Relaxed surfaces of PrMg2Ni7Al2 (R-3m)

Miller indices refer to the conventional cell with roughly a = 5.0 Å, c = 23.8 Å. A slab's termination, or an adsorbate's site, needn't be the most stable one. Unless it was free, the lattice is the bulk crystal's, which may come from another functional.

A (0001) slab (2 Al, 2 Mg, 7 Ni and 1 Pr atoms), relaxed in RPBE with the first 6 atoms held:
12
Lattice="5.1943 0 0 -2.5971 4.4984 0 0 0 21.8394" pbc="T T F"
Ni 1.295 0.748 10.179
Ni 3.899 0.748 10.179
Ni 2.597 3.003 10.179
Al 0 0 12.129
Al 2.597 1.499 12.109
Pr 0 2.999 12.119
Mg 0 0 7.915
Ni 2.597 1.499 8.275
Mg 0 2.999 8.807
Ni 1.304 0.753 13.964
Ni 3.89 0.753 13.964
Ni 2.597 2.992 13.964

A (0001) slab with CO added as an adsorbate (2 Al, 1 C, 2 Mg, 7 Ni, 1 O and 1 Pr atoms), relaxed in RPBE with the first 6 atoms held:
14
Lattice="5.1943 0 0 -2.5971 4.4984 0 0 0 21.8394" pbc="T T F"
Ni 1.304 0.753 6.625
Ni 3.89 0.753 6.625
Ni 2.597 2.992 6.625
Al 0 0 8.46
Al 2.597 1.499 8.48
Pr 0 2.999 8.47
Ni 1.297 0.748 10.431
Ni 3.898 0.748 10.431
Ni 2.598 3.001 10.431
Mg 0 2.999 11.72
Ni 2.6 1.498 12.443
Mg 0 0 12.649
C 2.6 1.498 14.199
O 2.599 1.498 15.37
